Relaxed structures from a DFT study of an adlayer of iPr-amd on Si-terminated NiSi2(111)

They can include metastable forms and reference structures, such as a clean host or a free molecule. Learned potentials proposed many of the starting structures, and made any amorphous part.

A slab (C24H51N6Ni48Si96), relaxed in rev-vdW-DF2 with the first 72 atoms held:
225
Lattice="13.3188 0 0 -6.6594 11.5344 0 0 0 30" pbc="T T F"
Si 2.22 0 6
Si 8.879 0 6
Si -1.11 1.922 6
Si 5.549 1.922 6
Si 2.22 3.845 6
Si 8.879 3.845 6
Si -1.11 5.767 6
Si 5.55 5.767 6
Si -4.44 7.69 6
Si 2.22 7.69 6
Si -1.11 9.612 6
Si 5.55 9.612 6
Ni 4.44 0 6.785
Ni 11.099 0 6.785
Ni 1.11 1.922 6.785
Ni 7.769 1.922 6.785
Ni -2.22 3.845 6.785
Ni 4.44 3.845 6.785
Ni 1.11 5.767 6.785
Ni 7.769 5.767 6.785
Ni -2.22 7.69 6.785
Ni 4.44 7.69 6.785
Ni -5.549 9.612 6.785
Ni 1.11 9.612 6.785
Si 0 0 7.57
Si 6.659 0 7.57
Si 3.33 1.922 7.57
Si 9.989 1.922 7.57
Si 0 3.845 7.57
Si 6.659 3.845 7.57
Si -3.33 5.767 7.57
Si 3.33 5.767 7.57
Si 0 7.69 7.57
Si 6.659 7.69 7.57
Si -3.33 9.612 7.57
Si 3.33 9.612 7.57
Si 4.44 0 9.139
Si 11.099 0 9.139
Si 1.11 1.922 9.139
Si 7.769 1.922 9.139
Si -2.22 3.845 9.139
Si 4.44 3.845 9.139
Si 1.11 5.767 9.139
Si 7.769 5.767 9.139
Si -2.22 7.69 9.139
Si 4.44 7.69 9.139
Si -5.549 9.612 9.139
Si 1.11 9.612 9.139
Ni 0 0 9.924
Ni 6.659 0 9.924
Ni 3.33 1.922 9.924
Ni 9.989 1.922 9.924
Ni 0 3.845 9.924
Ni 6.659 3.845 9.924
Ni -3.33 5.767 9.924
Ni 3.33 5.767 9.924
Ni 0 7.69 9.924
Ni 6.659 7.69 9.924
Ni -3.33 9.612 9.924
Ni 3.33 9.612 9.924
Si 2.22 0 10.709
Si 8.879 0 10.709
Si -1.11 1.922 10.709
Si 5.549 1.922 10.709
Si 2.22 3.845 10.709
Si 8.879 3.845 10.709
Si -1.11 5.767 10.709
Si 5.55 5.767 10.709
Si -4.44 7.69 10.709
Si 2.22 7.69 10.709
Si -1.11 9.612 10.709
Si 5.55 9.612 10.709
Si -0.002 0.003 12.275
Si 6.686 0.019 12.289
Si 3.341 1.944 12.279
Si 9.994 1.949 12.276
Si 0.02 3.855 12.275
Si 6.65 3.87 12.287
Si -3.332 5.778 12.279
Si 3.357 5.789 12.285
Si 0.002 7.681 12.288
Si 6.664 7.681 12.286
Si -3.337 9.638 12.287
Si 3.343 9.618 12.279
Ni -1.101 1.935 12.989
Ni 2.251 3.867 13.034
Ni 8.865 3.872 13.039
Ni -1.103 9.624 13.031
Ni 5.552 9.598 13.039
Ni 2.2 0.041 13.086
Ni 8.927 0.021 13.086
Ni 5.559 1.935 13.06
Ni -1.118 5.74 13.086
Ni -4.436 7.703 13.06
Ni 2.226 7.696 13.061
Ni 5.556 5.778 13.155
Si 4.437 0.011 13.81
Si 7.777 1.943 13.838
Si 1.123 5.764 13.836
Si -2.214 7.691 13.809
Si 1.121 9.624 13.811
Si 7.76 9.615 13.839
Si 11.167 0.01 13.877
Si 1.085 1.985 13.877
Si 4.435 3.835 13.925
Si 11.073 3.8 13.877
Si 7.793 5.777 13.928
Si 4.432 7.713 13.929
Si -1.103 1.931 15.372
Si 8.836 3.845 15.437
Si 2.239 3.903 15.432
Si -1.103 9.621 15.4
Si 5.591 9.587 15.438
Si 8.951 0.025 15.459
Si 2.188 0.06 15.457
Si 5.561 1.928 15.46
Si -1.127 5.715 15.457
Si -4.429 7.707 15.46
Si 2.218 7.7 15.46
Si 5.554 5.778 15.56
Ni 4.411 0.008 16.095
Ni 7.79 1.915 16.136
Ni 1.09 5.773 16.131
Ni -2.192 7.665 16.092
Ni -5.531 9.646 16.135
Ni 1.135 9.658 16.096
Ni 1.046 2.094 16.165
Ni 10.999 3.708 16.165
Ni 4.623 11.528 16.166
Ni 4.431 3.797 16.265
Ni 7.831 5.797 16.27
Ni 4.402 7.742 16.27
Si 6.627 0.004 16.841
Si 0.024 7.738 16.843
Si -3.298 9.588 16.845
Si 6.695 3.833 16.938
Si 3.297 5.764 16.935
Si 6.671 7.739 16.939
Si 3.155 1.828 17.002
Si -3.144 5.67 16.998
Si 3.34 9.834 17.002
Si 0.23 0.138 17.057
Si 9.995 1.681 17.06
Si -0.214 3.981 17.053
H 4.983 1.724 18.568
H -3.966 7.305 18.567
H 2.333 8.302 18.568
N 9.515 1.133 18.832
N 3.025 1.177 18.772
H 9.262 3.161 18.782
H 1.438 3.876 18.775
N -0.446 4.666 18.827
N -2.515 5.88 18.77
N 2.842 10.27 18.773
H 5.971 10.291 18.777
N -5.719 11.526 18.83
C 2.057 0.479 19.409
C 4.339 1.476 19.436
C -1.427 5.39 19.406
C -3.429 6.87 19.435
C 2.443 8.982 19.437
C 2.721 11.457 19.411
H 7.117 2.152 19.474
H 1.629 6.241 19.47
H 7.919 8.941 19.473
C 9.248 2.4 19.59
C 0.786 4.267 19.584
H 8.229 5.507 19.65
H 4.455 8.229 19.649
H -1.774 8.279 19.598
H 0.396 9.711 19.605
C 6.636 10.661 19.586
H -1.923 10.873 19.597
H 3.983 3.594 19.651
H 6.116 0.377 19.94
H 11.831 0.665 19.947
H 0.188 2.229 19.947
H 0.602 7.996 19.942
H -3.362 8.957 19.939
H 11.313 2.899 19.951
C 5.034 0.274 20.093
C -2.734 8.071 20.093
C 1.056 8.983 20.097
C 7.855 2.525 20.197
C 1.59 5.413 20.189
C 7.225 9.392 20.193
C 4.322 2.754 20.276
H 2.622 5.067 20.346
C 8.791 6.216 20.275
C 3.559 8.357 20.275
H 7.642 3.591 20.359
H 6.408 8.673 20.353
C 10.381 2.817 20.523
C 0.584 3.078 20.517
C 5.708 11.433 20.518
H 5.341 2.986 20.614
H 8.085 6.985 20.618
H 3.249 7.359 20.614
C 2.268 0.207 20.884
H 1.559 2.793 20.931
H 10.141 3.803 20.939
C -1.295 5.71 20.881
H 4.974 10.732 20.934
C 2.381 11.409 20.887
H -0.74 6.646 21.025
H -3.857 10.794 21.029
H 1.294 11.419 21.033
H 4.854 0.189 21.174
H 7.724 2.012 21.158
H 3.684 2.692 21.17
H 9.163 5.691 21.166
H 1.215 5.777 21.155
H -2.572 7.957 21.174
H 3.827 8.939 21.169
H 1.076 9.178 21.178
H 7.73 9.535 21.157
H 2.861 0.995 21.35
H -2.273 5.83 21.347
H 1.322 0.142 21.418
H 12.866 0.389 21.366
H 9.458 0.727 21.42
H 10.558 2.139 21.369
H -0.089 3.264 21.365
H -0.766 4.922 21.414
H 2.769 10.503 21.352

A slab (C24H51N6Ni48Si96), relaxed in rev-vdW-DF2 with the first 72 atoms held:
225
Lattice="13.3188 0 0 -6.6594 11.5344 0 0 0 30" pbc="T T F"
Si 2.22 0 6
Si 8.879 0 6
Si -1.11 1.922 6
Si 5.549 1.922 6
Si 2.22 3.845 6
Si 8.879 3.845 6
Si -1.11 5.767 6
Si 5.55 5.767 6
Si -4.44 7.69 6
Si 2.22 7.69 6
Si -1.11 9.612 6
Si 5.55 9.612 6
Ni 4.44 0 6.785
Ni 11.099 0 6.785
Ni 1.11 1.922 6.785
Ni 7.769 1.922 6.785
Ni -2.22 3.845 6.785
Ni 4.44 3.845 6.785
Ni 1.11 5.767 6.785
Ni 7.769 5.767 6.785
Ni -2.22 7.69 6.785
Ni 4.44 7.69 6.785
Ni -5.549 9.612 6.785
Ni 1.11 9.612 6.785
Si 0 0 7.57
Si 6.659 0 7.57
Si 3.33 1.922 7.57
Si 9.989 1.922 7.57
Si 0 3.845 7.57
Si 6.659 3.845 7.57
Si -3.33 5.767 7.57
Si 3.33 5.767 7.57
Si 0 7.69 7.57
Si 6.659 7.69 7.57
Si -3.33 9.612 7.57
Si 3.33 9.612 7.57
Si 4.44 0 9.139
Si 11.099 0 9.139
Si 1.11 1.922 9.139
Si 7.769 1.922 9.139
Si -2.22 3.845 9.139
Si 4.44 3.845 9.139
Si 1.11 5.767 9.139
Si 7.769 5.767 9.139
Si -2.22 7.69 9.139
Si 4.44 7.69 9.139
Si -5.549 9.612 9.139
Si 1.11 9.612 9.139
Ni 0 0 9.924
Ni 6.659 0 9.924
Ni 3.33 1.922 9.924
Ni 9.989 1.922 9.924
Ni 0 3.845 9.924
Ni 6.659 3.845 9.924
Ni -3.33 5.767 9.924
Ni 3.33 5.767 9.924
Ni 0 7.69 9.924
Ni 6.659 7.69 9.924
Ni -3.33 9.612 9.924
Ni 3.33 9.612 9.924
Si 2.22 0 10.709
Si 8.879 0 10.709
Si -1.11 1.922 10.709
Si 5.549 1.922 10.709
Si 2.22 3.845 10.709
Si 8.879 3.845 10.709
Si -1.11 5.767 10.709
Si 5.55 5.767 10.709
Si -4.44 7.69 10.709
Si 2.22 7.69 10.709
Si -1.11 9.612 10.709
Si 5.55 9.612 10.709
Si 0.004 0.025 12.269
Si 6.665 0.025 12.288
Si 3.331 1.949 12.278
Si 10.008 1.937 12.29
Si 6.681 3.846 12.276
Si 0.002 3.85 12.287
Si -3.325 5.776 12.28
Si 3.329 5.777 12.29
Si 0.007 7.688 12.278
Si 6.666 7.695 12.28
Si -3.324 9.623 12.283
Si 3.327 9.637 12.277
Ni 2.212 0.025 13.036
Ni 8.884 0.021 13.049
Ni 5.566 5.745 13.044
Ni -1.089 9.609 13.035
Ni 5.555 9.643 13.027
Ni -1.092 1.924 13.108
Ni 5.542 1.958 13.082
Ni 2.219 3.856 13.061
Ni 8.899 3.852 13.07
Ni -1.114 5.766 13.063
Ni -4.438 7.697 13.057
Ni 2.214 7.721 13.082
Si 4.461 7.695 13.741
Si 4.44 0.002 13.771
Si 1.105 5.772 13.849
Si -2.213 7.695 13.835
Si -5.547 9.628 13.824
Si 1.134 1.939 13.919
Si 7.768 1.935 13.858
Si -2.215 3.851 13.884
Si 4.414 3.863 13.931
Si 7.781 5.762 13.866
Si 1.109 9.653 13.912
Si 4.428 11.532 13.885
Si 2.223 0.026 15.423
Si 5.589 5.738 15.435
Si -1.092 9.613 15.427
Si 5.565 9.625 15.407
Si 8.86 0.034 15.464
Si -1.087 1.924 15.494
Si 5.524 1.975 15.477
Si 8.894 3.843 15.48
Si 2.209 3.874 15.487
Si -1.109 5.767 15.469
Si -4.436 7.703 15.454
Si 2.208 7.743 15.466
Ni 4.513 7.688 15.97
Ni -2.236 11.522 16.013
Ni 1.106 5.812 16.144
Ni -2.217 7.694 16.118
Ni -5.548 9.643 16.12
Ni 7.736 1.945 16.158
Ni -2.205 3.836 16.196
Ni 7.809 5.764 16.166
Ni 1.106 9.675 16.249
Ni 4.418 11.491 16.207
Ni 1.177 1.938 16.266
Ni 4.397 3.878 16.28
Si 0.007 0.013 16.835
Si -3.312 9.633 16.846
Si 9.972 1.904 16.904
Si 6.641 3.876 16.939
Si 3.332 5.974 16.928
Si -0.014 7.722 16.913
Si 6.678 7.69 16.858
Si 6.484 0.119 17.004
Si 0.02 3.886 16.956
Si -3.278 5.79 17.044
Si 3.354 9.473 16.973
Si 3.474 1.823 17.098
H 5.274 10.169 18.535
H 8.652 3.847 18.699
H 2.703 4.555 18.707
N 3.112 6.554 18.704
H -3.848 7.887 18.714
N 3.699 8.878 18.712
N 6.046 0.457 18.81
N -3.19 5.927 18.808
H 8.078 0.361 18.875
N 3.788 1.254 18.931
H -4.861 11.018 18.852
H 1.93 2.082 19.116
C 3.355 7.714 19.326
H -1.438 7.963 19.343
C 4.861 0.619 19.444
C 4.735 9.729 19.397
H 10.251 0.035 19.507
C 2.877 5.309 19.499
C -3.461 7.211 19.5
H 0.056 9.569 19.494
C 7.277 0.151 19.612
C 9.241 3.779 19.622
C 2.514 1.367 19.727
H 9.615 2.754 19.73
C 10.328 4.817 19.663
H 6.026 7.997 19.651
C 1.679 0.082 19.766
H 0.795 5.878 19.844
H 1.77 9.854 19.754
H 0.615 0.355 19.851
H 4.509 3.894 19.857
H 11.653 2.161 19.985
H 4.999 5.577 20
C 0.772 10.209 20.027
H 7.854 6.593 20.091
C -2.221 7.859 20.109
C 4.179 4.878 20.221
C 5.795 8.94 20.169
H 6.722 9.53 20.185
C 4.186 10.921 20.17
C 1.593 5.297 20.33
H -0.175 2.971 20.448
H 1.229 4.266 20.384
H 7.231 2.15 20.468
H 8.545 3.982 20.457
N -2.019 4.83 20.499
C 8.75 7.041 20.545
H -2.479 8.861 20.487
H 5.034 11.513 20.538
H -4.74 10.976 20.629
C 4.736 0.029 20.831
C 7.516 1.131 20.763
C -1.129 2.595 20.84
C 3.16 7.774 20.824
H -1.823 7.247 20.929
H -2.902 11.095 20.949
H 8.587 1.135 21.016
H 2.083 7.67 21.017
H 8.477 8.021 20.965
H 3.573 10.643 21.039
H -1.173 10.793 20.996
C 2.618 1.971 21.14
H 0.645 10.061 21.112
H 3.436 2.691 21.232
H 3.461 8.737 21.229
H 5.525 8.72 21.212
H 4.053 4.826 21.314
H 1.681 2.495 21.364
H 1.727 5.649 21.361
H 9.088 6.403 21.377
H 3.682 6.978 21.366
C -1.915 3.745 21.47
H 4.841 0.793 21.611
H -0.924 1.804 21.579
H 6.973 0.859 21.677
H 10.404 3.363 21.768
H 2.737 1.205 21.916
H -0.222 4.647 22.49
C -1.228 4.273 22.731
H -1.803 5.105 23.164
H -1.139 3.481 23.49

A slab (C32H68N8Ni48Si96), relaxed in rev-vdW-DF2 with the first 72 atoms held:
252
Lattice="13.3188 0 0 -6.6594 11.5344 0 0 0 30" pbc="T T F"
Si 2.22 0 6
Si 8.879 0 6
Si -1.11 1.922 6
Si 5.549 1.922 6
Si 2.22 3.845 6
Si 8.879 3.845 6
Si -1.11 5.767 6
Si 5.55 5.767 6
Si -4.44 7.69 6
Si 2.22 7.69 6
Si -1.11 9.612 6
Si 5.55 9.612 6
Ni 4.44 0 6.785
Ni 11.099 0 6.785
Ni 1.11 1.922 6.785
Ni 7.769 1.922 6.785
Ni -2.22 3.845 6.785
Ni 4.44 3.845 6.785
Ni 1.11 5.767 6.785
Ni 7.769 5.767 6.785
Ni -2.22 7.69 6.785
Ni 4.44 7.69 6.785
Ni -5.549 9.612 6.785
Ni 1.11 9.612 6.785
Si 0 0 7.57
Si 6.659 0 7.57
Si 3.33 1.922 7.57
Si 9.989 1.922 7.57
Si 0 3.845 7.57
Si 6.659 3.845 7.57
Si -3.33 5.767 7.57
Si 3.33 5.767 7.57
Si 0 7.69 7.57
Si 6.659 7.69 7.57
Si -3.33 9.612 7.57
Si 3.33 9.612 7.57
Si 4.44 0 9.139
Si 11.099 0 9.139
Si 1.11 1.922 9.139
Si 7.769 1.922 9.139
Si -2.22 3.845 9.139
Si 4.44 3.845 9.139
Si 1.11 5.767 9.139
Si 7.769 5.767 9.139
Si -2.22 7.69 9.139
Si 4.44 7.69 9.139
Si -5.549 9.612 9.139
Si 1.11 9.612 9.139
Ni 0 0 9.924
Ni 6.659 0 9.924
Ni 3.33 1.922 9.924
Ni 9.989 1.922 9.924
Ni 0 3.845 9.924
Ni 6.659 3.845 9.924
Ni -3.33 5.767 9.924
Ni 3.33 5.767 9.924
Ni 0 7.69 9.924
Ni 6.659 7.69 9.924
Ni -3.33 9.612 9.924
Ni 3.33 9.612 9.924
Si 2.22 0 10.709
Si 8.879 0 10.709
Si -1.11 1.922 10.709
Si 5.549 1.922 10.709
Si 2.22 3.845 10.709
Si 8.879 3.845 10.709
Si -1.11 5.767 10.709
Si 5.55 5.767 10.709
Si -4.44 7.69 10.709
Si 2.22 7.69 10.709
Si -1.11 9.612 10.709
Si 5.55 9.612 10.709
Si 0.014 0.018 12.294
Si 6.662 0.014 12.282
Si 3.336 1.935 12.283
Si 10.001 1.941 12.279
Si 0.009 3.861 12.281
Si 6.668 3.858 12.281
Si -3.316 5.784 12.294
Si 3.333 5.78 12.281
Si 0.006 7.702 12.283
Si 6.671 7.708 12.279
Si -3.321 9.629 12.281
Si 3.338 9.626 12.281
Ni 8.884 0.017 13.038
Ni 5.554 1.934 13.049
Ni 5.555 5.783 13.039
Ni 2.224 7.701 13.046
Ni 2.238 0.012 13.068
Ni -1.102 1.946 13.064
Ni 2.223 3.854 13.055
Ni 8.889 3.854 13.052
Ni -1.091 5.778 13.066
Ni -4.432 7.713 13.061
Ni -1.108 9.622 13.054
Ni 5.559 9.622 13.051
Si 11.101 0.015 13.834
Si 4.441 3.856 13.848
Si 7.772 5.782 13.833
Si 1.112 9.623 13.843
Si 4.457 0.004 13.892
Si 1.116 1.927 13.877
Si 7.768 1.929 13.863
Si -2.216 3.862 13.89
Si 1.128 5.771 13.89
Si -2.213 7.693 13.874
Si 4.439 7.696 13.859
Si -5.545 9.629 13.888
Si 8.864 0.029 15.436
Si 5.534 5.795 15.436
Si 2.231 7.694 15.45
Si 2.248 0.008 15.477
Si 5.557 1.927 15.454
Si -1.096 1.954 15.479
Si 2.235 3.858 15.463
Si 8.885 3.878 15.455
Si -1.082 5.773 15.474
Si -4.424 7.719 15.475
Si -1.095 9.627 15.461
Si 5.556 9.647 15.454
Ni 11.099 0.037 16.11
Ni 4.441 3.874 16.129
Ni 7.77 5.803 16.11
Ni 1.114 9.639 16.121
Ni 4.492 0 16.2
Ni 1.12 1.914 16.168
Ni 7.755 1.928 16.165
Ni -2.221 3.896 16.203
Ni 1.165 5.766 16.198
Ni -2.208 7.681 16.164
Ni 4.429 7.698 16.16
Ni -5.548 9.661 16.199
Si 9.965 1.967 16.842
Si 6.652 3.897 16.815
Si 0.033 7.692 16.844
Si 6.641 7.732 16.837
Si 3.323 9.663 16.815
Si 3.359 1.928 16.856
Si 0.028 3.84 16.907
Si -3.299 9.604 16.903
Si 6.73 0.006 17.206
Si 13.262 0.017 17.156
Si 3.403 5.787 17.206
Si 9.931 5.791 17.159
H 2.211 0.245 18.512
H 11.237 1.068 18.527
H 2.579 3.741 18.493
H -1.124 6.034 18.502
H -0.662 9.439 18.466
H 7.907 6.853 18.557
H 7.004 2.309 18.774
H 3.777 8.114 18.782
N 13.013 0.122 18.936
N 9.687 5.901 18.939
N 3.473 5.534 18.995
N 0.137 11.267 18.993
H 4.983 3.288 19.138
H 1.75 9.1 19.144
H 7.245 4.621 19.237
H 3.89 10.409 19.277
C 11.727 0.679 19.44
C 3.014 4.173 19.415
C -0.264 9.884 19.398
H -4.199 10.259 19.408
H -0.811 4.558 19.45
C -1.25 5.563 19.484
C 8.397 6.436 19.457
H 5.37 7.921 19.51
C -4.588 11.284 19.481
H 8.571 2.214 19.581
C 7.492 2.013 19.707
C 4.289 7.784 19.69
H 3.798 2.216 19.919
H -0.619 2.549 19.93
C 4.156 3.257 19.86
C -2.689 5.52 19.91
H 0.609 7.959 19.888
C 0.914 9.018 19.852
C -6.025 11.291 19.915
C 7.223 0.575 20.033
C 7.452 5.381 20.007
C 3.951 6.363 20.025
H -3.952 8.287 20.036
C 4.11 11.189 20.024
H 2.687 0.288 20.215
H 1.198 5.029 20.249
H -0.668 6.155 20.206
H -2.155 10.617 20.174
H 9.816 0.138 20.285
C 11.923 1.891 20.346
H 6.492 5.841 20.283
H -1.917 8.854 20.315
H 10.982 2.463 20.393
H 1.309 3.25 20.357
C 1.878 4.19 20.441
C 8.582 7.615 20.411
C -1.42 9.834 20.398
H 7.125 2.659 20.512
H 7.641 8.185 20.465
H 4.003 8.447 20.514
H 4.528 3.566 20.845
H 1.256 9.329 20.846
H 7.888 4.889 20.884
H 4.537 10.718 20.917
N 10.241 5.241 21.103
N 6.903 11.057 21.117
N 7.344 0.086 21.217
N 4.061 5.873 21.21
H 12.214 1.601 21.364
H 8.855 7.286 21.421
H -1.068 9.972 21.427
H 2.263 4.285 21.462
H -1.171 4.525 21.756
H -4.521 10.321 21.785
H 8.356 1.794 22.016
H 5.199 7.509 21.987
H 2.062 1.292 22.13
C -2.103 4.974 22.155
H -1.295 7.017 22.174
C -5.443 10.8 22.173
C 7.745 0.927 22.338
C 4.526 6.694 22.322
H 5.878 2.074 22.367
H 2.751 7.98 22.353
H 10.332 3.041 22.642
H 6.968 8.894 22.712
C 1.605 0.59 22.845
H 6.184 5.352 22.775
H 2.839 11.247 22.79
C -1.742 6.287 22.865
C 6.49 1.458 23.044
C 3.32 7.325 23.03
C 10.6 3.982 23.143
C 7.245 9.846 23.188
C 8.597 0.089 23.294
H 0.708 1.074 23.264
C 5.319 5.804 23.282
H -2.649 6.741 23.295
H 5.87 0.615 23.387
H 2.641 6.534 23.385
H 9.683 4.407 23.581
H 6.332 10.294 23.61
H 2.322 0.418 23.662
H 4.68 4.99 23.659
H -1.026 6.104 23.68
H 1.361 10.758 23.656
H 6.762 2.071 23.917
H 3.645 7.922 23.896
H -2.014 3.751 23.957
H -5.373 9.63 24.01
H 5.687 6.388 24.139
H 8.911 0.69 24.161

A slab (C32H68N8Ni48Si96), relaxed in rev-vdW-DF2 with the first 72 atoms held:
252
Lattice="13.3188 0 0 -6.6594 11.5344 0 0 0 30" pbc="T T F"
Si 2.22 0 6
Si 8.879 0 6
Si -1.11 1.922 6
Si 5.549 1.922 6
Si 2.22 3.845 6
Si 8.879 3.845 6
Si -1.11 5.767 6
Si 5.55 5.767 6
Si -4.44 7.69 6
Si 2.22 7.69 6
Si -1.11 9.612 6
Si 5.55 9.612 6
Ni 4.44 0 6.785
Ni 11.099 0 6.785
Ni 1.11 1.922 6.785
Ni 7.769 1.922 6.785
Ni -2.22 3.845 6.785
Ni 4.44 3.845 6.785
Ni 1.11 5.767 6.785
Ni 7.769 5.767 6.785
Ni -2.22 7.69 6.785
Ni 4.44 7.69 6.785
Ni -5.549 9.612 6.785
Ni 1.11 9.612 6.785
Si 0 0 7.57
Si 6.659 0 7.57
Si 3.33 1.922 7.57
Si 9.989 1.922 7.57
Si 0 3.845 7.57
Si 6.659 3.845 7.57
Si -3.33 5.767 7.57
Si 3.33 5.767 7.57
Si 0 7.69 7.57
Si 6.659 7.69 7.57
Si -3.33 9.612 7.57
Si 3.33 9.612 7.57
Si 4.44 0 9.139
Si 11.099 0 9.139
Si 1.11 1.922 9.139
Si 7.769 1.922 9.139
Si -2.22 3.845 9.139
Si 4.44 3.845 9.139
Si 1.11 5.767 9.139
Si 7.769 5.767 9.139
Si -2.22 7.69 9.139
Si 4.44 7.69 9.139
Si -5.549 9.612 9.139
Si 1.11 9.612 9.139
Ni 0 0 9.924
Ni 6.659 0 9.924
Ni 3.33 1.922 9.924
Ni 9.989 1.922 9.924
Ni 0 3.845 9.924
Ni 6.659 3.845 9.924
Ni -3.33 5.767 9.924
Ni 3.33 5.767 9.924
Ni 0 7.69 9.924
Ni 6.659 7.69 9.924
Ni -3.33 9.612 9.924
Ni 3.33 9.612 9.924
Si 2.22 0 10.709
Si 8.879 0 10.709
Si -1.11 1.922 10.709
Si 5.549 1.922 10.709
Si 2.22 3.845 10.709
Si 8.879 3.845 10.709
Si -1.11 5.767 10.709
Si 5.55 5.767 10.709
Si -4.44 7.69 10.709
Si 2.22 7.69 10.709
Si -1.11 9.612 10.709
Si 5.55 9.612 10.709
Si 0.007 0.018 12.289
Si 6.667 0.012 12.288
Si 3.334 1.936 12.281
Si 10.001 1.941 12.281
Si 0.008 3.861 12.281
Si 6.667 3.859 12.281
Si -3.318 5.783 12.29
Si 3.335 5.778 12.284
Si 0.011 7.702 12.281
Si 6.666 7.708 12.282
Si -3.322 9.627 12.282
Si 3.34 9.628 12.28
Ni 8.894 0.018 13.05
Ni 5.553 1.935 13.045
Ni 5.554 5.781 13.042
Ni 2.231 7.702 13.047
Ni 2.228 0.013 13.054
Ni -1.103 1.944 13.062
Ni 2.22 3.851 13.058
Ni 8.886 3.855 13.055
Ni -1.093 5.782 13.056
Ni -4.434 7.707 13.052
Ni -1.104 9.617 13.058
Ni 5.553 9.628 13.059
Si 7.77 5.776 13.843
Si 1.119 9.622 13.844
Si 4.445 0.002 13.857
Si 11.11 0.018 13.875
Si 1.114 1.925 13.881
Si 7.767 1.93 13.862
Si -2.217 3.865 13.877
Si 4.438 3.855 13.851
Si 1.126 5.775 13.877
Si -2.218 7.688 13.877
Si 4.445 7.696 13.864
Si -5.548 9.625 13.867
Si 8.891 0.032 15.449
Si 5.545 1.926 15.445
Si 5.537 5.783 15.448
Si 2.217 0.011 15.465
Si -1.09 1.962 15.469
Si 2.231 3.856 15.469
Si 8.88 3.879 15.466
Si -1.084 5.784 15.461
Si -4.43 7.7 15.458
Si 2.247 7.704 15.451
Si -1.093 9.618 15.463
Si 5.559 9.648 15.469
Ni 4.432 3.863 16.133
Ni 7.763 5.785 16.124
Ni 1.131 9.641 16.121
Ni -2.2 11.527 16.143
Ni 11.129 0.05 16.179
Ni 1.109 1.919 16.177
Ni 7.757 1.928 16.16
Ni -2.22 3.901 16.171
Ni 1.162 5.784 16.173
Ni -2.219 7.67 16.18
Ni 4.446 7.705 16.159
Ni -5.549 9.639 16.163
Si 9.991 1.972 16.838
Si 0.04 7.706 16.849
Si 3.342 1.896 16.877
Si 6.634 3.843 16.853
Si 0.025 3.877 16.888
Si 6.663 7.703 16.854
Si -3.323 9.601 16.871
Si 3.338 9.671 16.853
Si 6.676 0.034 17.098
Si 3.389 5.807 17.163
Si 9.922 5.814 17.167
Si 6.649 11.523 17.171
H -0.915 9.489 18.316
H 2.653 3.729 18.409
H -0.92 2.219 18.584
H 8.13 4.422 18.62
H -0.985 6.39 18.698
H -4.748 10.601 18.817
N -0.121 11.332 18.843
H 8.764 1.394 18.893
N 3.387 5.579 18.946
N 9.657 5.775 18.936
H 3.029 8.164 18.86
N 6.68 11.42 18.955
H 6.952 6.543 19.132
H 4.769 8.207 19.193
H 5.05 3.464 19.273
H 6.953 8.75 19.326
C -0.712 10.029 19.26
C 2.995 4.196 19.353
C 11.986 1.873 19.539
H 10.897 2.002 19.518
H -1.224 4.833 19.493
C 8.477 5.03 19.477
H 1.25 9.116 19.467
H -2.663 10.896 19.484
H 2.462 11.322 19.539
C -1.321 5.92 19.638
C 3.791 7.933 19.616
C -5.501 10.708 19.62
C 12.394 0.455 19.839
C 8.605 0.735 19.765
C 7.137 0.506 19.929
H 3.881 2.28 19.882
C 4.146 3.35 19.893
H 0.995 4.834 19.878
C 7.304 5.883 19.94
C -2.758 6.239 19.924
C 3.724 6.474 19.977
H -2.562 9.177 19.98
C 0.314 9.204 20.035
C -2.039 10.148 19.988
C 7.485 9.306 20.113
H 6.462 5.232 20.226
H -0.071 8.193 20.216
H 2.152 0.991 20.3
H -0.932 2.538 20.324
H 1.375 3.146 20.307
H 9.805 3.521 20.328
C 1.775 4.172 20.274
H -4.911 8.752 20.348
H -0.645 6.232 20.441
H 3.616 8.574 20.487
H 9.061 1.202 20.639
C 8.867 4.038 20.572
C 1.772 0.046 20.716
H 8.066 3.292 20.659
H 7.595 6.502 20.797
H 4.382 3.645 20.919
N 5.414 11.353 20.906
N 6.412 0.753 20.955
N -3.23 6.737 21.008
H 6.84 9.341 21.001
H 0.53 9.66 21.012
H -1.89 10.478 21.023
N 3.913 6.011 21.162
H -4.05 11.055 21.189
H 2.034 4.487 21.292
H 1.04 0.266 21.499
H 8.982 4.536 21.544
H 10.714 1.317 21.611
H -1.411 7.509 21.812
H 3.038 10.559 21.879
C 11.327 0.469 21.976
H 6.297 3.281 22.006
H 4.708 7.822 21.976
C -2.368 7.059 22.143
C 6.946 1.204 22.232
H 8.025 1.461 22.189
H -1.531 5.04 22.34
C 4.188 6.894 22.288
H 2.204 7.819 22.261
H -3.326 8.992 22.442
H -0.366 1.809 22.59
C 3.745 10.969 22.616
C 6.181 2.441 22.703
H 5.107 2.213 22.784
H 6.057 5.897 22.787
C 12.298 1.037 23.021
C -2.05 5.794 22.951
C 2.86 7.274 22.958
C -3.088 8.087 23.017
H 4.344 10.134 23.011
H 0.681 10.706 22.954
C 6.77 0.065 23.246
H -2.98 5.343 23.331
C 5.105 6.163 23.269
H 2.331 6.363 23.278
H -0.952 11.323 23.318
H 12.933 0.235 23.427
H -4.034 7.666 23.391
H 3.168 11.411 23.442
H 4.627 5.234 23.618
H 6.549 2.761 23.69
H -1.41 6.038 23.813
H 3.03 7.908 23.841
H 11.737 1.492 23.851
H -2.464 8.374 23.876
H 5.324 6.797 24.142
H 7.117 0.383 24.24
